Relaxed surfaces of PrH3 (C2/m)

Miller indices refer to the conventional cell with roughly a = 20.0 Å, b = 5.1 Å, c = 4.0 Å, beta = 101.3°. A slab's termination, or an adsorbate's site, needn't be the most stable one. Unless it was free, the lattice is the bulk crystal's, which may come from another functional.

A (11-1) slab (60 H and 20 Pr atoms), relaxed in PBEsol with the first 29 atoms held:
80
Lattice="6.5043 0 0 -3.4101 9.8048 0 0 0 28.4494" pbc="T T F"
H 3.806 4.037 11.745
H 3.793 0.114 11.843
H 3.467 7.972 12.173
Pr 4.961 2.099 12.427
Pr 1.569 0.13 12.647
Pr 1.57 4.029 12.565
Pr -1.842 6.035 12.729
Pr 1.27 7.966 12.867
H 2.764 2.093 13.121
H -0.641 4.07 13.353
H 5.849 0.147 13.451
H 2.425 6.028 13.549
H 0.681 2.13 13.742
H -1.054 8.004 13.723
H 3.63 4.013 14.091
H 3.587 0.163 14.225
H 0.134 6.117 14.358
H 4.818 2.126 14.726
H 3.083 8 14.707
H 1.338 4.102 14.9
H 1.325 0.179 14.999
H -2.099 6.06 15.097
H 1 8.037 15.329
Pr 2.494 2.164 15.582
Pr -0.898 4.094 15.721
Pr 5.605 0.195 15.802
Pr 2.194 6.101 15.884
Pr -1.198 8.031 16.023
H 0.296 2.158 16.276
H 1.849 4.019 8.336
H -1.579 9.796 8.418
H 3.176 1.986 8.463
H 1.675 7.875 8.503
H -0.437 4.075 8.591
H 6.131 0.164 8.756
H 3.027 6.011 8.83
H -0.583 7.744 8.972
Pr 0.873 2.05 9.31
Pr 3.948 0.022 9.469
Pr 3.919 3.932 9.483
Pr 0.779 5.935 9.515
Pr -2.754 8.043 9.662
H 5.14 2.003 9.771
H -1.562 5.983 10.331
H 1.785 0.179 10.442
H 1.772 3.951 10.374
H 1.436 7.931 10.613
H 3.264 2.061 10.699
H -0.446 3.807 11.025
H 6.05 0.205 11.169
H 2.623 5.991 11.287
H 0.835 2.061 11.574
H -0.937 7.947 11.57
H 0.382 5.984 11.874
H 3.352 0.234 16.702
H 3.379 4.19 16.693
H -0.031 6.101 16.777
H 2.893 8.049 16.904
H 4.723 2.207 16.974
H 1.051 4.043 17.345
H -2.155 9.555 17.617
H -2.095 6.628 17.697
H 2.321 2.144 17.849
H 0.2 8.12 17.851
H 2.075 6.115 18.124
H -1.169 4.233 18.232
H 5.407 0.167 18.26
Pr 0.077 2.249 18.683
Pr 3.114 0.276 19.019
Pr 3.038 4.158 19.034
Pr -0.089 6.227 19.088
Pr 3.097 7.977 19.129
H 4.429 2.251 19.619
H 0.746 4.14 19.745
H 0.829 0.278 19.817
H -1.248 8.113 19.77
H 4.289 5.929 19.93
H 2.08 2.274 19.972
H 0.937 8.316 19.975
H 2.029 6.067 20.18

A (100) slab (30 H and 10 Pr atoms), relaxed in PBEsol:
40
Lattice="4.0064 0 0 0 5.1239 0 0 0 33.2119" pbc="T T F"
H 2.137 1.182 7.649
H 2.137 3.942 7.649
Pr 0.106 0 7.979
H 0.145 2.562 8.131
H 2.526 0 9.626
Pr 2.172 2.562 9.603
H 0.314 1.209 9.822
H 0.314 3.915 9.822
H 1.966 1.265 11.645
H 1.966 3.859 11.645
Pr 3.953 0 11.758
H 3.987 2.562 11.791
H 1.424 0 13.633
Pr 1.751 2.562 13.641
H 3.655 1.264 13.699
H 3.655 3.859 13.699
Pr 4.003 0 15.633
H 1.979 1.259 15.593
H 3.943 2.562 15.63
H 1.979 3.864 15.593
H 2.323 0 17.582
H 0.281 1.302 17.619
Pr 2.263 2.562 17.579
H 0.281 3.821 17.619
H 2.611 1.298 19.513
H 2.611 3.826 19.513
Pr 0.508 0 19.571
H 0.835 2.562 19.579
H 2.279 0 21.421
Pr 2.313 2.562 21.454
H 0.294 1.297 21.567
H 0.294 3.827 21.567
H 1.946 1.353 23.39
H 1.946 3.771 23.39
Pr 0.088 0 23.609
H 3.74 2.562 23.586
H 2.115 0 25.081
Pr 2.154 2.562 25.233
H 0.122 1.38 25.563
H 0.122 3.744 25.563

A (510) slab (60 H and 20 Pr atoms), relaxed in PBEsol with the first 25 atoms held:
80
Lattice="4.0064 0 0 -2.2597 16.1302 0 0 0 28.0027" pbc="T T F"
Pr -0.002 1.699 12.434
Pr 2.231 11.372 12.441
Pr 1.775 4.905 12.461
Pr 0 8.138 12.451
Pr 0.002 14.578 12.467
H 1.981 2.682 13.217
H -0.331 5.952 13.237
H 2.003 9.136 13.215
H 0.331 12.395 13.249
H -1.981 15.59 13.212
H -0.069 3.763 13.953
H 1.442 6.937 14.021
H 0 10.173 14.008
H -1.442 13.409 13.995
H 2.329 0.453 14.063
H 0.279 1.534 14.798
H 1.981 4.755 14.804
H -0.331 7.951 14.766
H 2.003 11.209 14.801
H 0.331 14.394 14.779
Pr -0.002 5.768 15.548
Pr 2.261 2.517 15.581
Pr 1.775 8.974 15.574
Pr 0 12.207 15.565
Pr -1.775 15.441 15.555
H 0.094 1.919 8.2
H -0.171 14.776 8.164
H -0.004 8.325 8.265
H 0.124 6.065 8.471
H -0.151 12.539 8.528
H 2.091 3.097 8.641
H 1.966 9.572 8.607
H -2.192 15.934 8.717
Pr 2.081 0.798 9.206
Pr 2.017 7.308 9.264
Pr 1.851 13.801 9.285
Pr 0.091 3.911 9.421
Pr -0.046 10.389 9.439
H 2.098 5.076 10.018
H 1.957 11.511 10.041
H -0.135 1.783 10.238
H -0.272 14.757 10.228
H 0.28 8.286 10.268
H 0.215 6.108 10.935
H 1.487 3.004 11.023
H 2.539 9.4 10.957
H -0.112 12.477 10.997
H 1.49 15.807 11.098
H 1.934 0.72 11.596
H 2.045 7.165 11.602
H 1.975 13.588 11.629
H -0.343 3.884 11.656
H 0.328 10.317 11.677
H 2.554 0.333 16.383
H 0.345 3.534 16.38
H -0.312 10.003 16.38
H 2.045 6.72 16.455
H 1.973 13.185 16.481
H 1.514 10.928 17.13
H 0.645 1.238 17.173
H 2.612 4.465 17.194
H 0.175 7.782 17.159
H -0.177 14.372 17.213
H 0.418 5.566 17.73
H -0.232 12.086 17.795
H 2.305 2.415 18.027
H 2.076 8.795 18.05
H -2.072 15.238 18.142
Pr 2.196 0.182 18.574
Pr 0.191 3.536 18.635
Pr 0.053 9.933 18.611
Pr 2.123 6.569 18.76
Pr 1.975 12.975 18.807
H 2.223 4.277 19.546
H 2.05 10.727 19.469
H 0.206 1.221 19.554
H 0.187 7.808 19.584
H -0.121 14.248 19.614
H 0.172 5.566 19.764
H 0.009 11.987 19.818

A (11-1) slab (120 H and 40 Pr atoms), relaxed in PBEsol:
160
Lattice="10.3809 0 0 4.2733 12.2866 0 0 0 28.4494" pbc="T T F"
H 9.111 1.817 8.44
H 5.354 3.033 8.426
H 11.243 7.999 8.445
H 7.51 9.148 8.378
H 3.753 10.41 8.35
H 6.772 1.089 8.485
H 2.926 2.607 8.488
H 5.183 8.456 8.465
H 2.456 6.225 8.632
H 8.949 7.27 8.57
H 8.256 11.335 8.705
H 0.342 0.168 8.76
H 9.85 4.029 8.816
H 6.159 5.178 8.751
H 11.844 10.127 8.862
Pr 5.935 10.652 9.319
Pr 7.565 3.331 9.367
Pr 3.04 8.439 9.422
Pr 9.659 9.49 9.378
Pr 3.922 4.565 9.462
Pr 12.737 12.12 9.534
Pr 4.704 1.102 9.579
Pr 0.859 2.224 9.596
Pr 6.833 7.251 9.602
Pr 10.6 6.097 9.671
H 2.428 0.518 9.971
H 4.578 6.726 10.025
H 8.332 5.467 10.09
H 10.447 11.62 10.085
H 1.703 4.337 10.159
H 3.835 10.52 10.405
H 9.122 2.056 10.536
H 5.497 3.236 10.512
H 11.308 8.233 10.537
H 7.57 9.389 10.485
H 6.865 1.348 10.716
H 3.083 2.568 10.702
H 5.229 8.687 10.709
H 9.007 7.481 10.821
H 2.47 6.369 11.041
H 0.37 0.5 11.216
H 8.351 11.609 11.338
H 10.015 4.277 11.397
H 6.192 5.476 11.363
H 12.09 10.419 11.469
H 7.656 3.568 11.64
H 6.032 10.896 11.593
H 3.944 4.734 11.684
H 3.139 8.619 11.723
H 9.774 9.727 11.655
H 8.503 0.144 11.936
H 4.783 1.351 11.908
H 1.037 2.513 11.879
H 6.896 7.493 11.939
H 10.658 6.311 12.007
Pr 2.521 0.789 12.476
Pr 8.397 5.742 12.534
Pr 4.636 6.98 12.509
Pr 10.535 11.888 12.528
Pr 1.787 4.59 12.64
Pr 3.898 10.732 12.643
Pr 7.651 9.584 12.729
Pr 9.245 2.208 12.769
Pr 5.535 3.435 12.761
Pr 11.401 8.404 12.789
H 3.272 2.858 13.226
H 5.409 9.024 13.239
H 7.01 1.666 13.293
H 9.129 7.819 13.296
H 0.379 0.561 13.471
H 2.489 6.674 13.46
H 10.008 4.396 13.617
H 6.26 5.598 13.586
H 8.395 11.729 13.579
H 12.134 10.581 13.661
H 6.068 11.036 13.84
H 7.716 3.704 13.887
H 3.938 4.877 13.856
H 9.816 9.859 13.914
H 3.215 8.771 14.067
H 1.146 2.777 14.383
H 4.926 1.688 14.535
H 8.674 0.512 14.61
H 10.803 6.67 14.594
H 7.026 7.843 14.562
H 2.607 0.967 14.789
H 4.733 7.152 14.833
H 8.481 5.949 14.863
H 10.619 12.104 14.871
H 1.872 4.873 14.989
H 3.982 10.987 14.978
H 9.333 2.524 15.21
H 5.613 3.729 15.154
H 11.469 8.69 15.223
H 7.732 9.882 15.156
Pr 7.09 1.964 15.72
Pr 3.341 3.144 15.66
Pr 9.206 8.113 15.688
Pr 5.497 9.339 15.681
Pr 0.463 0.815 15.806
Pr 2.574 6.957 15.809
Pr 10.106 4.568 15.94
Pr 6.344 5.806 15.916
Pr 8.48 11.946 15.921
Pr 12.221 10.759 15.973
H 4.084 5.236 16.442
H 7.845 4.055 16.511
H 9.959 10.196 16.541
H 6.238 11.403 16.514
H 3.323 9.034 16.571
H 1.221 2.928 16.726
H 4.967 1.82 16.794
H 10.798 6.814 16.766
H 7.085 7.979 16.81
H 8.709 0.651 16.856
H 2.652 1.128 16.981
H 8.55 6.071 17.087
H 4.726 7.27 17.052
H 10.664 12.225 17.112
H 3.99 11.047 17.233
H 1.89 5.179 17.408
H 5.734 4.067 17.629
H 9.512 2.86 17.74
H 11.659 8.979 17.747
H 7.876 10.199 17.734
H 3.434 3.314 17.912
H 9.244 8.311 17.937
H 5.619 9.491 17.914
H 0.526 1.027 18.045
H 7.172 2.158 17.964
H 2.657 7.21 18.291
H 10.163 4.822 18.424
H 6.41 6.08 18.36
H 8.567 12.214 18.365
H 12.313 11.029 18.478
Pr 7.909 4.297 18.848
Pr 4.142 5.45 18.779
Pr 3.501 9.323 18.853
Pr 10.038 10.445 18.871
Pr 6.278 11.713 18.916
Pr 1.321 3.108 19.027
Pr 10.819 6.982 18.987
Pr 8.806 0.895 19.13
Pr 5.083 2.057 19.071
Pr 7.176 8.216 19.082
H 2.898 1.42 19.587
H 4.891 7.518 19.634
H 6.485 0.212 19.745
H 8.582 6.369 19.698
H 4.019 11.379 19.69
H 1.904 5.322 19.817
H 5.792 4.277 19.88
H 9.558 3.091 19.984
H 3.498 3.548 20.004
H 9.387 8.514 20.024
H 11.816 8.94 19.962
H 5.63 9.73 20.01
H 7.969 10.458 19.964
H 0.607 1.137 20.099
H 7.231 2.399 20.071
